Relaxed structures from a DFT study of Al(hfac)Cl2 adsorbed on Al-terminated θ-CuAl2(001)

They can include metastable forms and reference structures, such as a clean host or a free molecule. Learned potentials proposed many of the starting structures, and made any amorphous part.

A slab (Al81C5Cl2Cu30F6HO2), relaxed in rev-vdW-DF2 with the first 60 atoms held:
127
Lattice="13.5152 0 0 0 13.5152 0 0 0 25" pbc="T T F"
Al 2.275 0.068 6
Al 5.474 0.428 6
Al 13.447 2.275 6
Al 3.131 2.635 6
Al 7.681 2.771 6
Al 10.88 3.131 6
Al 5.338 4.978 6
Al 8.537 5.338 6
Al 13.087 5.474 6
Al 2.771 5.834 6
Al 10.744 7.681 6
Al 0.428 8.041 6
Al 4.978 8.177 6
Al 8.177 8.537 6
Al 2.635 10.384 6
Al 5.834 10.744 6
Al 10.384 10.88 6
Al 0.068 11.24 6
Al 8.041 13.087 6
Al 11.24 13.447 6
Cu 0 0 7.218
Cu 9.461 1.352 7.218
Cu 5.406 2.703 7.218
Cu 1.352 4.055 7.218
Cu 10.812 5.406 7.218
Cu 6.758 6.758 7.218
Cu 2.703 8.109 7.218
Cu 12.164 9.461 7.218
Cu 8.109 10.812 7.218
Cu 4.055 12.164 7.218
Al 3.987 0.924 8.435
Al 7.186 1.284 8.435
Al 11.736 1.419 8.435
Al 1.419 1.779 8.435
Al 9.393 3.627 8.435
Al 12.591 3.987 8.435
Al 3.627 4.122 8.435
Al 6.826 4.482 8.435
Al 1.284 6.33 8.435
Al 4.482 6.69 8.435
Al 9.033 6.826 8.435
Al 12.232 7.186 8.435
Al 6.69 9.033 8.435
Al 9.889 9.393 8.435
Al 0.924 9.529 8.435
Al 4.122 9.889 8.435
Al 12.096 11.736 8.435
Al 1.779 12.096 8.435
Al 6.33 12.232 8.435
Al 9.529 12.591 8.435
Cu 0 0 9.653
Cu 9.461 1.352 9.653
Cu 5.406 2.703 9.653
Cu 1.352 4.055 9.653
Cu 10.812 5.406 9.653
Cu 6.758 6.758 9.653
Cu 2.703 8.109 9.653
Cu 12.164 9.461 9.653
Cu 8.109 10.812 9.653
Cu 4.055 12.164 9.653
Al 2.287 0.099 10.794
Al 5.504 0.429 10.785
Al 13.415 2.281 10.803
Al 3.125 2.622 10.771
Al 7.7 2.804 10.778
Al 10.881 3.139 10.811
Al 13.086 5.495 10.796
Al 2.812 5.803 10.767
Al 10.744 7.69 10.813
Al 0.423 8.019 10.805
Al 8.214 8.509 10.791
Al 2.631 10.388 10.777
Al 5.786 10.71 10.802
Al 10.396 10.909 10.8
Al 0.094 11.238 10.818
Al 8.031 13.112 10.781
Al 11.241 13.436 10.811
Al 5.356 4.983 10.902
Al 8.506 5.343 10.851
Al 4.956 8.153 10.926
Cu 13.514 0.005 12.131
Cu 9.488 1.364 12.098
Cu 5.426 2.687 12.091
Cu 1.318 4.038 12.088
Cu 10.807 5.418 12.123
Cu 2.7 8.122 12.143
Cu 12.16 9.473 12.129
Cu 8.12 10.859 12.095
Cu 4.076 12.183 12.111
Cu 6.701 6.743 12.33
Al 6.606 9.193 12.902
Al 9.303 3.658 13.023
Al 6.375 12.371 13.009
Al 3.977 0.944 13.078
Al 7.228 1.311 13.094
Al 11.757 1.487 13.08
Al 1.483 1.766 13.065
Al 3.569 3.995 13.081
Al 12.578 3.974 13.092
Al 1.234 6.31 13.052
Al 9.097 6.909 13.109
Al 12.278 7.175 13.095
Al 9.865 9.394 13.08
Al 0.906 9.584 13.067
Al 12.009 11.768 13.079
Al 1.769 12.114 13.07
Al 9.533 12.626 13.1
Al 4.236 6.501 13.157
Al 6.785 4.367 13.283
Al 3.669 10.095 13.325
O 5.98 9.006 14.626
Al 6.46 7.119 14.877
O 4.631 6.793 15.025
C 4.777 9.696 15.09
F 6.168 11.666 15.287
Cl 6.49 4.578 15.506
C 3.837 7.531 15.879
C 3.89 8.866 15.932
C 5.22 10.881 15.934
F 2.146 5.868 15.997
F 4.177 11.693 16.224
Cl 7.792 7.456 16.514
H 3.23 9.39 16.624
C 2.953 6.685 16.75
F 5.804 10.532 17.098
F 3.675 5.867 17.549
F 2.146 7.435 17.529

A slab (Al81C5Cl2Cu30F6HO2), relaxed in rev-vdW-DF2 with the first 60 atoms held:
127
Lattice="13.5152 0 0 0 13.5152 0 0 0 25" pbc="T T F"
Al 2.275 0.068 6
Al 5.474 0.428 6
Al 13.447 2.275 6
Al 3.131 2.635 6
Al 7.681 2.771 6
Al 10.88 3.131 6
Al 5.338 4.978 6
Al 8.537 5.338 6
Al 13.087 5.474 6
Al 2.771 5.834 6
Al 10.744 7.681 6
Al 0.428 8.041 6
Al 4.978 8.177 6
Al 8.177 8.537 6
Al 2.635 10.384 6
Al 5.834 10.744 6
Al 10.384 10.88 6
Al 0.068 11.24 6
Al 8.041 13.087 6
Al 11.24 13.447 6
Cu 0 0 7.218
Cu 9.461 1.352 7.218
Cu 5.406 2.703 7.218
Cu 1.352 4.055 7.218
Cu 10.812 5.406 7.218
Cu 6.758 6.758 7.218
Cu 2.703 8.109 7.218
Cu 12.164 9.461 7.218
Cu 8.109 10.812 7.218
Cu 4.055 12.164 7.218
Al 3.987 0.924 8.435
Al 7.186 1.284 8.435
Al 11.736 1.419 8.435
Al 1.419 1.779 8.435
Al 9.393 3.627 8.435
Al 12.591 3.987 8.435
Al 3.627 4.122 8.435
Al 6.826 4.482 8.435
Al 1.284 6.33 8.435
Al 4.482 6.69 8.435
Al 9.033 6.826 8.435
Al 12.232 7.186 8.435
Al 6.69 9.033 8.435
Al 9.889 9.393 8.435
Al 0.924 9.529 8.435
Al 4.122 9.889 8.435
Al 12.096 11.736 8.435
Al 1.779 12.096 8.435
Al 6.33 12.232 8.435
Al 9.529 12.591 8.435
Cu 0 0 9.653
Cu 9.461 1.352 9.653
Cu 5.406 2.703 9.653
Cu 1.352 4.055 9.653
Cu 10.812 5.406 9.653
Cu 6.758 6.758 9.653
Cu 2.703 8.109 9.653
Cu 12.164 9.461 9.653
Cu 8.109 10.812 9.653
Cu 4.055 12.164 9.653
Al 2.266 0.09 10.811
Al 5.517 0.424 10.79
Al 13.395 2.275 10.769
Al 3.126 2.617 10.807
Al 7.715 2.795 10.766
Al 10.863 3.111 10.845
Al 8.549 5.317 10.79
Al 13.083 5.485 10.814
Al 2.811 5.821 10.798
Al 10.73 7.687 10.815
Al 0.411 8.023 10.805
Al 4.992 8.184 10.805
Al 8.196 8.53 10.82
Al 2.593 10.401 10.795
Al 5.825 10.724 10.807
Al 10.383 10.918 10.781
Al 8.064 13.083 10.82
Al 11.227 13.437 10.821
Al 5.367 4.972 10.864
Al 0.043 11.252 10.86
Cu 9.484 1.31 12.092
Cu 5.43 2.721 12.132
Cu 1.361 4.057 12.114
Cu 2.704 8.106 12.112
Cu 12.154 9.483 12.137
Cu 8.092 10.824 12.14
Cu 4.05 12.178 12.123
Cu 10.796 5.353 12.161
Cu 6.789 6.716 12.151
Cu 13.46 13.507 12.152
Al 12.589 3.826 12.98
Al 7.17 4.364 13.027
Al 6.337 12.349 13.014
Al 3.916 0.967 13.059
Al 7.217 1.305 13.05
Al 1.398 1.774 13.088
Al 3.642 4.166 13.085
Al 1.224 6.352 13.059
Al 4.476 6.653 13.083
Al 9.081 6.889 13.084
Al 12.247 7.176 13.09
Al 6.64 9.018 13.079
Al 9.88 9.406 13.097
Al 0.945 9.571 13.071
Al 4.158 9.879 13.065
Al 11.872 11.78 13.085
Al 1.766 12.06 13.077
Al 11.701 1.339 13.29
Al 9.344 12.639 13.335
Al 9.659 3.401 13.424
O 11.196 1.387 15.187
C 10.172 2.438 15.349
O 9.244 13.072 15.316
C 8.439 0.625 15.742
Cl 12.405 11.879 15.679
C 8.884 1.906 15.816
F 11.912 3.993 15.894
F 6.683 12.542 15.982
Al 10.881 13.365 16.121
F 6.202 1.141 16.349
H 8.202 2.634 16.263
C 10.712 3.498 16.302
F 9.838 4.544 16.367
C 7.175 0.2 16.461
F 10.899 3.064 17.572
F 7.389 0.008 17.784
Cl 10.713 13.475 18.206

A slab (Al81C5Cl2Cu30F6HO2), relaxed in rev-vdW-DF2 with the first 60 atoms held:
127
Lattice="13.5152 0 0 0 13.5152 0 0 0 25" pbc="T T F"
Al 2.275 0.068 6
Al 5.474 0.428 6
Al 13.447 2.275 6
Al 3.131 2.635 6
Al 7.681 2.771 6
Al 10.88 3.131 6
Al 5.338 4.978 6
Al 8.537 5.338 6
Al 13.087 5.474 6
Al 2.771 5.834 6
Al 10.744 7.681 6
Al 0.428 8.041 6
Al 4.978 8.177 6
Al 8.177 8.537 6
Al 2.635 10.384 6
Al 5.834 10.744 6
Al 10.384 10.88 6
Al 0.068 11.24 6
Al 8.041 13.087 6
Al 11.24 13.447 6
Cu 0 0 7.218
Cu 9.461 1.352 7.218
Cu 5.406 2.703 7.218
Cu 1.352 4.055 7.218
Cu 10.812 5.406 7.218
Cu 6.758 6.758 7.218
Cu 2.703 8.109 7.218
Cu 12.164 9.461 7.218
Cu 8.109 10.812 7.218
Cu 4.055 12.164 7.218
Al 3.987 0.924 8.435
Al 7.186 1.284 8.435
Al 11.736 1.419 8.435
Al 1.419 1.779 8.435
Al 9.393 3.627 8.435
Al 12.591 3.987 8.435
Al 3.627 4.122 8.435
Al 6.826 4.482 8.435
Al 1.284 6.33 8.435
Al 4.482 6.69 8.435
Al 9.033 6.826 8.435
Al 12.232 7.186 8.435
Al 6.69 9.033 8.435
Al 9.889 9.393 8.435
Al 0.924 9.529 8.435
Al 4.122 9.889 8.435
Al 12.096 11.736 8.435
Al 1.779 12.096 8.435
Al 6.33 12.232 8.435
Al 9.529 12.591 8.435
Cu 0 0 9.653
Cu 9.461 1.352 9.653
Cu 5.406 2.703 9.653
Cu 1.352 4.055 9.653
Cu 10.812 5.406 9.653
Cu 6.758 6.758 9.653
Cu 2.703 8.109 9.653
Cu 12.164 9.461 9.653
Cu 8.109 10.812 9.653
Cu 4.055 12.164 9.653
Al 2.265 0.09 10.811
Al 5.517 0.424 10.79
Al 13.396 2.275 10.768
Al 3.126 2.617 10.807
Al 7.715 2.795 10.766
Al 10.863 3.111 10.844
Al 8.549 5.317 10.79
Al 13.083 5.486 10.813
Al 2.811 5.821 10.798
Al 10.731 7.688 10.815
Al 0.411 8.023 10.805
Al 4.992 8.184 10.805
Al 8.197 8.53 10.82
Al 2.593 10.401 10.795
Al 5.825 10.724 10.807
Al 10.383 10.918 10.781
Al 8.064 13.083 10.82
Al 11.227 13.437 10.821
Al 5.367 4.972 10.864
Al 0.043 11.252 10.86
Cu 9.484 1.311 12.091
Cu 5.43 2.721 12.132
Cu 1.362 4.058 12.114
Cu 2.704 8.106 12.112
Cu 12.154 9.484 12.138
Cu 8.092 10.824 12.14
Cu 4.05 12.179 12.123
Cu 10.797 5.354 12.16
Cu 6.79 6.716 12.151
Cu 13.46 13.507 12.152
Al 7.217 1.304 13.049
Al 12.59 3.826 12.98
Al 7.169 4.364 13.027
Al 6.337 12.348 13.015
Al 3.915 0.967 13.059
Al 1.397 1.775 13.089
Al 3.642 4.166 13.085
Al 1.224 6.353 13.059
Al 4.476 6.653 13.083
Al 9.081 6.889 13.084
Al 12.248 7.177 13.09
Al 6.64 9.019 13.079
Al 9.879 9.406 13.097
Al 0.946 9.57 13.072
Al 4.159 9.879 13.065
Al 11.87 11.781 13.086
Al 1.766 12.06 13.077
Al 11.702 1.34 13.289
Al 9.341 12.641 13.335
Al 9.66 3.404 13.421
O 11.196 1.392 15.186
C 10.174 2.444 15.346
O 9.241 13.079 15.315
C 8.438 0.634 15.739
Cl 12.4 11.882 15.68
C 8.885 1.915 15.813
F 11.911 4.005 15.885
F 6.689 12.547 15.999
Al 10.879 13.371 16.121
F 6.192 1.151 16.315
H 8.203 2.644 16.257
C 10.715 3.505 16.298
F 9.839 4.548 16.368
C 7.17 0.217 16.456
F 10.911 3.07 17.566
F 7.372 0.058 17.785
Cl 10.706 13.48 18.206

A slab (Al81C5Cl2Cu30F6HO2), relaxed in rev-vdW-DF2 with the first 60 atoms held:
127
Lattice="13.5152 0 0 0 13.5152 0 0 0 25" pbc="T T F"
Al 2.275 0.068 6
Al 5.474 0.428 6
Al 13.447 2.275 6
Al 3.131 2.635 6
Al 7.681 2.771 6
Al 10.88 3.131 6
Al 5.338 4.978 6
Al 8.537 5.338 6
Al 13.087 5.474 6
Al 2.771 5.834 6
Al 10.744 7.681 6
Al 0.428 8.041 6
Al 4.978 8.177 6
Al 8.177 8.537 6
Al 2.635 10.384 6
Al 5.834 10.744 6
Al 10.384 10.88 6
Al 0.068 11.24 6
Al 8.041 13.087 6
Al 11.24 13.447 6
Cu 0 0 7.218
Cu 9.461 1.352 7.218
Cu 5.406 2.703 7.218
Cu 1.352 4.055 7.218
Cu 10.812 5.406 7.218
Cu 6.758 6.758 7.218
Cu 2.703 8.109 7.218
Cu 12.164 9.461 7.218
Cu 8.109 10.812 7.218
Cu 4.055 12.164 7.218
Al 3.987 0.924 8.435
Al 7.186 1.284 8.435
Al 11.736 1.419 8.435
Al 1.419 1.779 8.435
Al 9.393 3.627 8.435
Al 12.591 3.987 8.435
Al 3.627 4.122 8.435
Al 6.826 4.482 8.435
Al 1.284 6.33 8.435
Al 4.482 6.69 8.435
Al 9.033 6.826 8.435
Al 12.232 7.186 8.435
Al 6.69 9.033 8.435
Al 9.889 9.393 8.435
Al 0.924 9.529 8.435
Al 4.122 9.889 8.435
Al 12.096 11.736 8.435
Al 1.779 12.096 8.435
Al 6.33 12.232 8.435
Al 9.529 12.591 8.435
Cu 0 0 9.653
Cu 9.461 1.352 9.653
Cu 5.406 2.703 9.653
Cu 1.352 4.055 9.653
Cu 10.812 5.406 9.653
Cu 6.758 6.758 9.653
Cu 2.703 8.109 9.653
Cu 12.164 9.461 9.653
Cu 8.109 10.812 9.653
Cu 4.055 12.164 9.653
Al 2.274 0.101 10.776
Al 3.096 2.624 10.82
Al 7.681 2.785 10.818
Al 5.324 4.977 10.8
Al 8.533 5.314 10.808
Al 13.1 5.483 10.754
Al 2.806 5.808 10.783
Al 10.713 7.688 10.795
Al 0.435 8.031 10.801
Al 4.987 8.187 10.824
Al 8.189 8.534 10.807
Al 2.638 10.395 10.809
Al 5.829 10.735 10.816
Al 10.379 10.901 10.796
Al 0.117 11.228 10.787
Al 8.014 13.11 10.797
Al 11.227 13.433 10.755
Al 5.467 0.438 10.851
Al 13.422 2.267 10.901
Al 10.943 3.114 10.852
Cu 9.497 1.385 12.142
Cu 10.839 5.393 12.144
Cu 6.752 6.756 12.121
Cu 2.727 8.127 12.12
Cu 12.179 9.477 12.117
Cu 8.113 10.816 12.125
Cu 4.069 12.189 12.125
Cu 0 13.491 12.081
Cu 5.355 2.69 12.155
Cu 1.31 3.997 12.158
Al 3.716 0.981 13.046
Al 1.311 6.376 13.023
Al 4.451 6.569 13.043
Al 12.293 7.242 13.036
Al 12.02 11.737 12.998
Al 7.186 1.274 13.102
Al 9.32 3.666 13.064
Al 6.825 4.472 13.1
Al 9.03 6.859 13.069
Al 6.648 9.047 13.081
Al 9.876 9.335 13.075
Al 0.976 9.631 13.069
Al 4.174 9.905 13.09
Al 1.806 12.12 13.093
Al 6.364 12.306 13.075
Al 9.537 12.596 13.066
Al 11.672 1.091 13.235
Al 3.567 4.107 13.16
Al 1.181 1.718 13.364
Al 12.784 4.561 13.375
O 0.288 1.881 15.135
C 12.392 1.447 15.237
O 12.867 4.356 15.329
F 13.158 12.714 15.62
C 11.485 2.457 15.816
C 11.678 3.789 15.83
Cl 2.738 3.964 15.752
F 10.549 5.882 15.788
C 12.381 0.198 16.119
Al 0.699 3.352 16.13
F 11.116 13.229 16.242
H 10.56 2.074 16.254
C 10.779 4.767 16.538
F 9.581 4.209 16.825
F 12.838 0.432 17.373
F 11.326 5.201 17.697
Cl 0.462 3.29 18.211
